Relaxed structures from a DFT study of one N2 molecule in hydrogenated amorphous silicon carbonitride (SiCN:H) with 39% H (modelled as Si36N22C28H54)

They can include metastable forms, forms that only their symmetry keeps from distorting, and reference structures, such as a clean host or a free molecule. Many lattices were held, and may come from another functional. Learned potentials proposed many of the starting structures, and made any amorphous part.

A cell of the film with one added N2 (28 C, 54 H, 24 N and 36 Si atoms), relaxed in r2SCAN+rVV10:
142
Lattice="11.2505 -0.0813 -0.3651 -0.0861 11.3931 0.3412 -0.3669 0.3356 11.7494" pbc="T T T"
Si 6.995 0.378 -0.073
H 9.125 2.816 0.141
C 9.428 3.871 0.114
Si 10.952 8.02 0.116
H 3.528 0.777 0.216
H 5.95 1.363 0.319
H 0.144 5.864 0.286
Si 3.996 6.298 0.335
Si 2.513 8.656 0.347
Si 5.413 8.976 0.367
H 9.265 9.596 0.47
N 9.457 8.624 0.684
Si 8.139 7.498 0.926
N 0.981 9.248 0.86
N 2.605 7.078 1.027
H 9.507 4.224 1.143
N -0.03 6.46 1.096
N 3.902 9.402 1.161
H 6.021 5.156 1.276
C 6.596 8.33 1.643
C 5.163 5.683 1.711
H 8.816 11.156 1.702
C 7.737 11.292 1.846
H 9.648 6.207 2.038
Si 1.336 6.675 2.134
H 7.726 0.76 2.18
H 4.582 4.935 2.27
N 8.715 6.554 2.279
Si 0.913 9.531 2.551
Si 5.728 7.08 2.847
H 9.31 9.335 2.792
Si 7.086 9.782 2.764
H -0.08 10.598 2.78
Si 3.929 9.297 2.936
H 10.99 4.571 3.004
N 0.531 7.94 3.11
H 2.005 1.1 3.258
N 2.125 5.663 3.258
H 4.163 2.965 3.371
N 2.39 9.911 3.383
H 5.266 11.341 3.391
H 9.677 1.028 3.546
H 9.377 4.175 3.581
N 4.203 7.653 3.588
C 8.623 9.205 3.648
C 5.42 10.265 3.569
H 1.767 4.793 3.65
C 10.44 4.172 3.859
Si 8.578 7.339 3.851
H 10.736 3.13 3.993
N 6.896 6.967 4.153
C 1.859 0.892 4.323
H 5.298 2.027 4.372
C 4.438 2.711 4.403
Si 3.057 6.594 4.425
C 9.349 0.623 4.509
H 8.292 0.886 4.647
H 0.857 1.257 4.577
H 6.069 4.881 4.579
H 5.449 10.129 4.659
Si 0.314 7.971 4.822
Si 9.522 10.162 4.944
Si 1.795 10.485 4.924
H 6.514 6.923 5.093
C 10.017 6.96 5.113
H 9.911 1.135 5.301
Si 2.989 1.966 5.287
Si 4.977 4.252 5.333
C 0.084 9.804 5.318
Si 10.52 5.179 5.428
N 1.905 7.477 5.391
N 1.912 3.276 5.532
N 3.651 5.4 5.557
H 0.991 2.931 5.793
H 8.285 4.506 6.133
Si 2.319 4.627 6.481
C 9.285 4.457 6.589
H 7.908 9.263 6.564
C 8.989 9.478 6.611
C 2.432 9.991 6.607
N 0.757 5.269 6.712
H 5.027 10.708 6.72
H 6.413 2.941 6.766
H 9.516 3.397 6.776
Si 9.891 7.826 6.841
N 3.546 1.356 6.852
C 5.59 3.641 7.001
Si 2.118 8.091 6.986
H 6.79 6.021 7.066
Si 0.627 9.991 7.137
Si 3.727 11.002 7.398
H 0.682 5.962 7.461
H 8.924 0.571 7.571
H 4.26 7.464 7.633
Si 4.221 2.681 7.842
C 0.427 8.227 7.801
H 6.381 8.376 7.949
C 3.029 4.142 8.133
Si 6.358 4.989 8.066
Si 9.312 10.559 8.096
N 9.024 7.019 8.151
C 3.318 7.429 8.202
Si 9.253 5.275 8.257
H 6.404 11.168 8.442
H 2.146 3.796 8.698
C -0.065 10.681 8.731
N 6.039 8.583 8.888
H 6.04 1.76 9.021
H 10.54 4.991 8.968
N 3.81 10.454 9.044
H 7.996 3.421 9.113
C 7.822 4.508 9.128
Si 3.6 5.693 9.066
H 0.273 11.637 9.14
N 5.337 5.819 9.192
C 4.984 1.854 9.303
Si 0.452 8.966 9.518
C 8.427 9.784 9.541
Si 6.616 10.134 9.485
Si 3.506 8.753 9.553
Si 8.86 7.931 9.667
Si 5.929 7.252 10.014
H 4.957 2.553 10.149
N 10.53 8.14 10.177
Si 4.24 11.615 10.275
H 2.47 1.687 10.437
N 1.973 8.943 10.366
H 8.934 10.255 10.388
N 10.896 1.685 10.548
H 7.585 1.42 10.775
C 2.991 5.401 10.823
Si 7.719 5.084 10.903
H 1.893 5.384 10.87
C 7.633 6.998 10.891
C 2.865 0.803 10.957
H 3.327 4.371 11.023
C 4.518 7.944 10.991
N 10.369 0.883 11.111
C 5.721 10.718 11.07
H 10.047 4.25 11.393
H 1.958 11.484 11.391
H 6.457 4.587 11.514

A cell of the film with one added N2 (28 C, 54 H, 24 N and 36 Si atoms), relaxed in r2SCAN+rVV10:
142
Lattice="11.2505 -0.0813 -0.3651 -0.0861 11.3931 0.3412 -0.3669 0.3356 11.7494" pbc="T T T"
Si 7.032 0.384 -0.085
H 9.207 2.819 0.032
C 9.467 3.886 0.054
Si 10.955 8.03 0.124
H 3.565 0.802 0.225
H 6.016 1.405 0.289
H 0.152 5.876 0.295
Si 3.998 6.313 0.342
Si 2.514 8.673 0.354
Si 5.417 8.99 0.373
H 9.251 9.592 0.446
N 9.458 8.631 0.691
N 0.619 1.756 0.88
Si 8.14 7.504 0.931
N 0.981 9.262 0.866
N 2.608 7.094 1.033
H 9.572 4.189 1.096
N -0.026 6.471 1.104
N 3.906 9.416 1.166
N 1.221 2.595 1.294
H 6.025 5.172 1.279
C 6.6 8.341 1.648
C 5.166 5.697 1.716
H 8.836 11.159 1.712
C 7.756 11.3 1.845
H 9.648 6.209 2.042
Si 1.341 6.687 2.142
H 7.743 0.771 2.174
H 4.587 4.947 2.275
N 8.717 6.562 2.284
Si 0.916 9.542 2.558
H 9.317 9.344 2.795
Si 7.094 9.793 2.766
H -0.075 10.609 2.793
Si 5.732 7.092 2.854
Si 3.935 9.309 2.941
H 11.005 4.584 3.005
N 0.533 7.952 3.117
H 2.12 1.07 3.254
N 2.129 5.68 3.268
H 4.163 2.98 3.377
N 2.394 9.915 3.391
H 5.272 11.355 3.382
H 9.691 1.037 3.544
H 9.387 4.188 3.571
H 1.797 4.79 3.634
N 4.209 7.666 3.596
C 5.427 10.281 3.568
C 8.63 9.217 3.652
C 10.448 4.185 3.855
Si 8.584 7.351 3.855
H 10.743 3.143 3.993
N 6.902 6.981 4.159
C 1.897 0.899 4.311
H 5.307 2.047 4.374
C 4.446 2.728 4.409
Si 3.06 6.608 4.434
C 9.361 0.637 4.509
H 0.888 1.29 4.485
H 8.306 0.908 4.646
H 6.071 4.903 4.587
H 5.458 10.153 4.66
Si 0.319 7.985 4.829
Si 9.528 10.176 4.947
Si 1.802 10.495 4.933
H 6.52 6.941 5.098
C 10.022 6.974 5.118
H 9.928 1.147 5.298
Si 3.001 1.978 5.294
Si 4.981 4.269 5.338
C 0.09 9.821 5.327
Si 10.523 5.191 5.426
N 1.909 7.492 5.4
N 1.916 3.281 5.538
N 3.652 5.411 5.564
H 0.996 2.933 5.796
H 8.28 4.538 6.12
Si 2.32 4.636 6.486
C 9.277 4.476 6.58
H 7.911 9.275 6.564
C 8.992 9.49 6.613
C 2.436 10.005 6.617
N 0.758 5.277 6.714
H 5.032 10.716 6.728
H 6.417 2.96 6.772
H 9.494 3.412 6.766
Si 9.895 7.841 6.844
N 3.556 1.368 6.859
C 5.592 3.658 7.005
Si 2.12 8.106 6.995
H 6.779 6.045 7.069
Si 0.631 10.01 7.148
Si 3.733 11.014 7.407
H 0.682 5.97 7.463
H 8.922 0.581 7.569
H 4.261 7.479 7.642
Si 4.227 2.695 7.848
C 0.429 8.244 7.808
H 6.389 8.386 7.954
C 3.03 4.154 8.139
Si 6.354 5.009 8.067
Si 9.312 10.571 8.098
Si 9.249 5.289 8.25
N 9.025 7.034 8.154
C 3.319 7.443 8.211
H 6.407 11.18 8.448
H 2.148 3.807 8.704
C -0.067 10.694 8.744
H 0.343 0.257 8.829
N 6.046 8.594 8.892
H 6.049 1.777 9.025
H 10.539 4.998 8.954
H 7.989 3.438 9.105
C 7.819 4.525 9.122
Si 3.599 5.707 9.072
N 3.815 10.468 9.054
N 5.335 5.832 9.2
C 4.993 1.869 9.309
Si 0.452 8.981 9.526
C 8.432 9.798 9.547
Si 6.62 10.146 9.489
Si 3.506 8.768 9.562
Si 8.862 7.943 9.673
Si 5.929 7.266 10.019
H 4.965 2.569 10.155
N 10.532 8.149 10.185
Si 4.248 11.63 10.283
N 1.974 8.96 10.373
H 8.947 10.28 10.385
H 2.49 1.715 10.457
H 7.652 1.379 10.757
C 2.991 5.415 10.83
Si 7.723 5.096 10.898
H 1.893 5.402 10.88
C 7.634 7.009 10.894
C 2.883 0.827 10.973
H 3.324 4.385 11.032
C 4.52 7.959 10.997
C 5.728 10.73 11.075
H 10.065 4.324 11.302
H 1.967 11.521 11.425
H 6.473 4.589 11.525

A cell of the film with one added N2 (28 C, 54 H, 24 N and 36 Si atoms), relaxed in r2SCAN+rVV10:
142
Lattice="11.2505 -0.0813 -0.3651 -0.0861 11.3931 0.3412 -0.3669 0.3356 11.7494" pbc="T T T"
Si 7.008 0.392 -0.097
H 9.131 2.827 0.078
C 9.43 3.883 0.082
Si 10.954 8.034 0.102
H 3.522 0.787 0.198
N 0.288 1.428 0.207
H 5.972 1.387 0.294
H 0.145 5.878 0.271
Si 3.999 6.314 0.319
Si 2.514 8.672 0.331
Si 5.415 8.992 0.35
H 9.252 9.595 0.405
N 9.459 8.639 0.671
N 0.983 9.262 0.845
Si 8.14 7.512 0.909
N 2.607 7.093 1.009
H 9.503 4.207 1.121
N -0.028 6.474 1.081
N 3.904 9.418 1.144
H 6.024 5.173 1.262
C 6.598 8.346 1.626
C 5.166 5.7 1.696
H 8.825 11.153 1.679
C 7.748 11.304 1.823
H 9.648 6.217 2.021
Si 1.339 6.689 2.118
H 7.748 0.775 2.155
H 4.584 4.953 2.255
N 8.717 6.57 2.262
Si 0.916 9.544 2.537
Si 7.09 9.798 2.745
Si 5.731 7.097 2.832
H 9.312 9.348 2.773
H -0.079 10.607 2.769
Si 3.933 9.315 2.919
H 10.989 4.592 2.984
N 0.535 7.954 3.095
H 1.997 1.121 3.245
N 2.129 5.679 3.243
H 4.164 2.981 3.353
N 2.393 9.929 3.367
H 5.27 11.359 3.367
H 9.689 1.043 3.523
C 5.424 10.285 3.549
H 9.38 4.187 3.565
H 1.776 4.806 3.631
N 4.206 7.671 3.572
C 8.627 9.221 3.631
C 10.444 4.19 3.84
Si 8.581 7.355 3.834
H 10.746 3.148 3.971
N 6.899 6.984 4.138
C 1.86 0.908 4.311
H 5.3 2.044 4.353
C 4.44 2.727 4.385
Si 3.06 6.612 4.41
C 9.356 0.64 4.485
H 8.299 0.905 4.618
H 0.859 1.27 4.572
H 6.071 4.898 4.56
H 5.454 10.152 4.64
Si 0.317 7.986 4.807
Si 9.526 10.179 4.925
Si 1.797 10.501 4.909
H 6.518 6.94 5.077
C 10.019 6.977 5.097
H 9.915 1.153 5.279
Si 2.992 1.983 5.27
Si 4.98 4.269 5.315
C 0.088 9.82 5.303
Si 10.523 5.196 5.41
N 1.908 7.494 5.376
N 1.916 3.293 5.514
N 3.655 5.417 5.541
H 0.994 2.95 5.773
H 8.286 4.527 6.11
Si 2.322 4.645 6.464
H 7.911 9.281 6.545
C 9.285 4.476 6.569
C 8.992 9.496 6.592
C 2.434 10.008 6.591
H 6.416 2.959 6.749
N 0.759 5.285 6.695
H 5.029 10.724 6.702
N 3.55 1.373 6.835
H 9.512 3.415 6.759
Si 9.893 7.846 6.823
C 5.593 3.658 6.982
H 6.789 6.04 7.046
Si 2.119 8.109 6.971
Si 0.629 10.011 7.123
H 0.684 5.979 7.443
Si 3.73 11.018 7.381
H 8.925 0.588 7.551
H 4.26 7.481 7.618
Si 4.225 2.698 7.824
C 0.428 8.247 7.786
H 6.384 8.392 7.931
Si 6.359 5.008 8.047
C 3.032 4.159 8.116
N 9.024 7.039 8.133
Si 9.312 10.576 8.078
Si 9.252 5.296 8.235
C 3.318 7.446 8.188
H 6.405 11.186 8.425
H 2.149 3.812 8.68
C -0.065 10.698 8.719
H 0.349 0.261 8.798
H 10.542 5.015 8.941
N 6.043 8.6 8.87
H 6.046 1.779 9.003
Si 3.602 5.709 9.05
N 3.814 10.471 9.027
H 7.998 3.441 9.093
C 7.824 4.528 9.108
N 5.338 5.837 9.174
C 4.99 1.871 9.285
Si 3.507 8.77 9.537
Si 0.452 8.984 9.503
C 8.43 9.802 9.524
Si 6.619 10.151 9.467
Si 8.861 7.949 9.651
Si 5.93 7.27 9.996
H 4.962 2.57 10.132
N 10.53 8.156 10.162
Si 4.246 11.632 10.257
H 2.471 1.7 10.418
N 1.974 8.96 10.35
H 8.944 10.286 10.36
H 7.607 1.422 10.75
C 3.002 5.41 10.81
C 2.869 0.815 10.937
Si 7.72 5.103 10.883
H 1.905 5.37 10.867
C 7.634 7.016 10.873
H 3.359 4.387 11.007
C 4.519 7.961 10.974
N 10.506 0.943 11.093
C 5.725 10.733 11.052
H 10.051 4.278 11.369
H 1.965 11.492 11.361
H 6.459 4.604 11.495

A cell of the film with one added N2 (28 C, 54 H, 24 N and 36 Si atoms), relaxed in r2SCAN+rVV10:
142
Lattice="11.2505 -0.0813 -0.3651 -0.0861 11.3931 0.3412 -0.3669 0.3356 11.7494" pbc="T T T"
Si 7.02 0.364 -0.091
H 9.202 2.797 0.025
C 9.459 3.864 0.043
Si 10.941 8.011 0.12
H 3.556 0.783 0.22
H 6.006 1.387 0.282
H 0.138 5.856 0.291
Si 3.983 6.295 0.336
Si 2.499 8.655 0.349
Si 5.403 8.971 0.367
H 9.235 9.572 0.44
N 9.444 8.612 0.686
Si 8.126 7.483 0.926
N 0.966 9.244 0.86
N 0.855 1.928 1.031
N 2.594 7.076 1.027
H 9.572 4.171 1.083
N -0.039 6.452 1.1
N 3.892 9.398 1.161
N 1.303 2.917 1.275
H 6.008 5.151 1.275
C 6.586 8.322 1.642
C 5.15 5.677 1.71
H 8.823 11.138 1.707
C 7.743 11.28 1.839
H 9.634 6.189 2.038
Si 1.327 6.668 2.137
H 7.73 0.752 2.169
H 4.569 4.93 2.269
N 8.703 6.542 2.279
Si 0.901 9.526 2.552
Si 5.718 7.074 2.848
H 9.303 9.325 2.79
Si 7.08 9.774 2.76
H -0.093 10.589 2.786
Si 3.921 9.291 2.936
H 10.992 4.565 3.002
N 0.521 7.934 3.111
H 2.095 1.052 3.25
N 2.116 5.664 3.265
H 4.15 2.961 3.371
N 2.38 9.899 3.386
H 5.259 11.338 3.376
H 9.675 1.018 3.539
H 9.372 4.171 3.565
H 1.787 4.772 3.629
N 4.196 7.649 3.592
C 8.616 9.197 3.647
C 5.413 10.264 3.562
C 10.434 4.167 3.85
Si 8.569 7.331 3.85
H 10.727 3.124 3.988
N 6.888 6.961 4.153
C 1.879 0.881 4.308
H 5.292 2.027 4.369
C 4.431 2.709 4.403
Si 3.046 6.592 4.43
C 9.345 0.618 4.504
H 0.871 1.27 4.488
H 8.29 0.888 4.641
H 6.057 4.883 4.58
H 5.444 10.136 4.654
Si 0.305 7.967 4.824
Si 9.513 10.156 4.942
Si 1.787 10.477 4.928
H 6.505 6.924 5.093
C 10.008 6.955 5.112
H 9.912 1.128 5.294
Si 2.986 1.959 5.289
Si 4.966 4.25 5.332
C 0.076 9.802 5.322
Si 10.509 5.173 5.421
N 1.895 7.475 5.395
N 1.903 3.264 5.531
N 3.638 5.394 5.559
H 0.981 2.917 5.788
H 8.267 4.519 6.114
Si 2.306 4.618 6.48
C 9.264 4.456 6.575
H 7.896 9.256 6.559
C 8.978 9.471 6.608
C 2.421 9.987 6.612
N 0.744 5.259 6.708
H 5.017 10.699 6.721
H 6.403 2.941 6.766
H 9.481 3.393 6.76
Si 9.881 7.822 6.84
N 3.541 1.35 6.854
C 5.578 3.639 6.998
Si 2.106 8.088 6.99
H 6.766 6.026 7.063
Si 0.616 9.991 7.143
Si 3.718 10.996 7.401
H 0.669 5.953 7.458
H 8.907 0.561 7.564
H 4.247 7.462 7.636
Si 4.213 2.677 7.842
C 0.415 8.226 7.804
H 6.377 8.365 7.949
C 3.017 4.136 8.133
Si 6.341 4.99 8.061
N 9.012 7.014 8.149
Si 9.297 10.551 8.093
Si 9.235 5.27 8.245
C 3.306 7.425 8.205
H 6.394 11.16 8.442
H 2.135 3.789 8.698
C -0.081 10.676 8.739
H 10.524 4.978 8.948
N 6.033 8.574 8.887
H 6.036 1.757 9.018
N 3.802 10.45 9.048
H 7.975 3.418 9.098
C 7.805 4.505 9.116
Si 3.586 5.689 9.066
N 5.322 5.813 9.194
H 0.243 11.632 9.164
C 4.98 1.85 9.302
Si 0.438 8.962 9.521
C 8.418 9.778 9.542
Si 6.606 10.126 9.484
Si 3.492 8.749 9.556
Si 8.849 7.923 9.668
Si 5.916 7.246 10.014
H 4.954 2.55 10.148
N 10.518 8.13 10.18
Si 4.235 11.612 10.277
N 1.96 8.942 10.368
H 8.933 10.26 10.38
H 2.479 1.699 10.453
H 7.641 1.358 10.751
C 2.975 5.399 10.822
Si 7.71 5.075 10.893
H 1.877 5.391 10.87
C 7.62 6.988 10.889
C 2.871 0.81 10.969
H 3.303 4.368 11.025
C 4.506 7.94 10.991
C 5.715 10.711 11.07
H 10.053 4.305 11.283
H 1.954 11.506 11.422
H 6.462 4.567 11.521

A cell of the film with one added N2 (28 C, 54 H, 24 N and 36 Si atoms), relaxed in r2SCAN+rVV10:
142
Lattice="11.2505 -0.0813 -0.3651 -0.0861 11.3931 0.3412 -0.3669 0.3356 11.7494" pbc="T T T"
Si 6.981 0.371 -0.072
H 9.161 2.802 0.048
C 9.418 3.87 0.066
Si 10.904 8.017 0.137
H 3.517 0.785 0.243
H 5.966 1.393 0.301
H 0.103 5.863 0.308
Si 3.946 6.3 0.353
Si 2.463 8.66 0.366
Si 5.366 8.977 0.385
H 9.199 9.578 0.459
N 9.407 8.618 0.704
Si 8.089 7.49 0.943
N 0.93 9.25 0.878
N 2.557 7.081 1.044
N 0.803 2.055 1.109
H 9.525 4.177 1.106
N -0.076 6.458 1.117
N 3.855 9.403 1.178
N 1.411 2.971 1.272
H 5.97 5.155 1.293
C 5.112 5.683 1.728
C 6.55 8.328 1.659
H 8.785 11.145 1.725
C 7.705 11.286 1.857
H 9.598 6.195 2.054
H 7.692 0.757 2.187
Si 1.291 6.675 2.155
H 4.529 4.936 2.286
N 8.667 6.548 2.296
Si 0.865 9.532 2.57
H 9.266 9.331 2.808
Si 7.044 9.78 2.778
H -0.126 10.599 2.802
Si 5.681 7.079 2.865
H 10.957 4.565 3.019
Si 3.884 9.297 2.953
N 0.483 7.942 3.128
H 2.053 1.058 3.268
N 2.078 5.671 3.283
H 4.12 2.963 3.388
N 2.343 9.905 3.403
H 5.223 11.343 3.394
H 9.638 1.024 3.558
H 9.336 4.178 3.582
N 4.159 7.655 3.609
C 5.377 10.269 3.58
H 1.747 4.781 3.651
C 8.579 9.203 3.664
C 10.397 4.171 3.869
Si 8.533 7.337 3.867
H 10.686 3.127 4.01
N 6.851 6.966 4.17
C 1.842 0.887 4.326
H 5.258 2.032 4.392
C 4.397 2.713 4.421
Si 3.01 6.598 4.447
C 9.308 0.624 4.522
H 0.833 1.275 4.51
H 6.022 4.888 4.598
H 8.252 0.894 4.659
H 5.407 10.14 4.671
Si 0.269 7.973 4.841
Si 1.751 10.483 4.946
Si 9.476 10.162 4.959
H 6.468 6.929 5.11
C 9.972 6.961 5.129
H 9.874 1.133 5.313
Si 2.95 1.966 5.306
Si 4.931 4.256 5.35
C 0.039 9.808 5.339
Si 10.473 5.179 5.439
N 1.859 7.482 5.412
N 1.867 3.271 5.547
N 3.603 5.4 5.576
H 0.946 2.924 5.804
H 8.231 4.523 6.133
Si 2.271 4.625 6.496
C 9.228 4.462 6.593
H 7.86 9.261 6.576
C 8.941 9.477 6.625
C 2.384 9.994 6.63
N 0.708 5.265 6.725
H 4.98 10.706 6.741
H 6.367 2.947 6.784
H 9.447 3.399 6.779
N 3.503 1.357 6.872
Si 9.844 7.828 6.857
C 5.542 3.644 7.017
Si 2.069 8.095 7.007
H 6.731 6.031 7.079
Si 0.579 9.997 7.16
Si 3.681 11.003 7.42
H 0.633 5.959 7.474
H 8.87 0.567 7.581
H 4.211 7.469 7.653
C 0.378 8.231 7.821
Si 4.176 2.684 7.86
H 6.339 8.374 7.966
C 2.98 4.143 8.15
Si 6.305 4.996 8.078
Si 9.26 10.557 8.11
N 8.975 7.02 8.167
C 3.269 7.432 8.222
Si 9.199 5.276 8.263
H 6.357 11.168 8.461
H 2.098 3.797 8.715
C -0.118 10.681 8.757
N 5.996 8.582 8.904
H 5.996 1.764 9.039
H 10.489 4.985 8.967
H 7.939 3.424 9.116
C 7.769 4.511 9.134
Si 3.55 5.696 9.082
N 3.763 10.457 9.067
N 5.286 5.82 9.21
H 0.205 11.637 9.181
C 4.94 1.857 9.322
Si 0.401 8.968 9.538
Si 6.569 10.133 9.502
Si 3.456 8.756 9.573
C 8.381 9.784 9.56
Si 8.812 7.93 9.686
Si 5.879 7.253 10.031
H 4.912 2.557 10.168
N 10.481 8.135 10.198
Si 4.196 11.618 10.297
N 1.923 8.947 10.385
H 8.896 10.266 10.397
H 2.441 1.708 10.478
H 7.601 1.366 10.769
C 2.939 5.406 10.837
Si 7.673 5.081 10.91
H 1.842 5.397 10.886
C 7.583 6.994 10.907
C 2.831 0.816 10.99
H 3.268 4.375 11.04
C 4.469 7.946 11.008
C 5.676 10.718 11.088
H 10.015 4.309 11.311
H 1.914 11.512 11.441
H 6.423 4.574 11.537

A cell of the film with one added N2 (28 C, 54 H, 24 N and 36 Si atoms), relaxed in r2SCAN+rVV10:
142
Lattice="11.2505 -0.0813 -0.3651 -0.0861 11.3931 0.3412 -0.3669 0.3356 11.7494" pbc="T T T"
Si 7.047 0.353 -0.102
H 9.234 2.789 0.042
C 9.515 3.851 0.03
Si 10.981 8.006 0.108
H 3.569 0.777 0.207
H 6.015 1.346 0.296
H 0.176 5.849 0.285
Si 4.019 6.295 0.323
Si 2.539 8.655 0.336
Si 5.442 8.963 0.354
H 9.265 9.554 0.408
N 9.484 8.602 0.676
N 1.006 9.242 0.848
Si 8.167 7.471 0.911
N 2.633 7.078 1.017
H 9.643 4.181 1.061
N 0.003 6.449 1.092
N 3.933 9.395 1.15
H 6.055 5.183 1.226
C 6.625 8.308 1.627
H 8.873 11.077 1.645
C 5.192 5.678 1.688
C 7.8 11.244 1.803
H 9.686 6.193 2.021
H 7.829 0.705 2.145
Si 1.37 6.67 2.127
H 4.636 4.903 2.235
N 7.153 3.094 2.273
N 8.749 6.531 2.265
Si 0.944 9.527 2.54
Si 7.125 9.759 2.739
Si 5.755 7.067 2.835
H 9.345 9.311 2.78
H -0.049 10.593 2.77
Si 3.962 9.293 2.925
N 0.563 7.936 3.1
N 2.17 5.661 3.247
H 2.022 1.105 3.257
N 7.447 3.134 3.345
H 5.311 11.337 3.345
H 4.172 2.945 3.373
H -0.084 4.596 3.4
N 2.422 9.909 3.374
H 9.678 1.016 3.535
H 9.49 4.304 3.492
C 5.461 10.264 3.541
H 1.823 4.787 3.639
N 4.238 7.649 3.584
C 8.655 9.185 3.634
C 10.52 4.184 3.846
Si 8.611 7.321 3.837
H 10.683 3.116 4.004
N 6.93 6.941 4.136
C 1.87 0.889 4.32
H 5.282 2.008 4.403
C 4.435 2.706 4.412
Si 3.085 6.593 4.423
C 9.362 0.604 4.499
H 8.304 0.855 4.647
H 0.862 1.244 4.568
H 6.043 4.912 4.58
H 5.496 10.146 4.633
Si 0.342 7.968 4.812
Si 9.548 10.148 4.93
Si 1.82 10.481 4.915
H 6.549 6.907 5.076
C 10.048 6.954 5.101
H 9.923 1.121 5.289
Si 2.986 1.966 5.294
Si 4.977 4.251 5.335
C 0.111 9.799 5.309
Si 10.558 5.179 5.42
N 1.93 7.475 5.382
N 1.91 3.274 5.541
N 3.655 5.396 5.565
H 0.984 2.937 5.791
H 8.302 4.522 6.08
C 9.295 4.455 6.548
Si 2.329 4.624 6.49
H 7.933 9.25 6.549
C 9.014 9.466 6.597
C 2.457 9.987 6.598
H 6.428 2.938 6.748
H 9.507 3.39 6.732
N 0.776 5.275 6.729
H 5.048 10.717 6.707
Si 9.919 7.82 6.828
N 3.554 1.352 6.853
C 5.605 3.634 6.992
Si 2.143 8.088 6.978
H 6.798 6.019 7.053
Si 0.652 9.99 7.13
Si 3.748 10.999 7.391
H 0.701 5.974 7.473
H 8.941 0.557 7.554
H 4.284 7.455 7.625
Si 4.241 2.673 7.839
C 0.452 8.226 7.792
H 6.417 8.355 7.937
C 3.049 4.132 8.135
Si 6.375 4.982 8.052
N 9.051 7.009 8.135
Si 9.333 10.548 8.082
Si 9.27 5.262 8.222
C 3.342 7.421 8.194
H 6.431 11.151 8.426
H 2.169 3.786 8.703
C -0.045 10.675 8.727
H 10.559 4.967 8.922
N 6.072 8.565 8.873
H 6.068 1.747 9.003
N 3.838 10.445 9.034
H 8.015 3.41 9.078
C 7.844 4.497 9.098
Si 3.622 5.685 9.06
N 5.358 5.806 9.186
H 0.277 11.632 9.151
C 5.014 1.843 9.293
Si 3.531 8.745 9.543
Si 0.476 8.961 9.509
C 8.455 9.772 9.53
Si 6.642 10.118 9.47
Si 8.889 7.917 9.655
Si 5.956 7.238 10.003
H 4.994 2.541 10.141
N 10.558 8.126 10.168
Si 4.267 11.605 10.267
H 2.503 1.688 10.433
N 1.999 8.938 10.356
H 8.97 10.257 10.366
H 7.647 1.377 10.74
C 3.011 5.396 10.816
Si 7.763 5.065 10.875
H 1.913 5.383 10.863
C 7.663 6.979 10.874
C 2.895 0.801 10.953
H 3.345 4.366 11.018
C 4.544 7.935 10.977
C 5.75 10.702 11.053
H 10.11 4.257 11.263
H 1.982 11.492 11.397
H 6.511 4.566 11.496
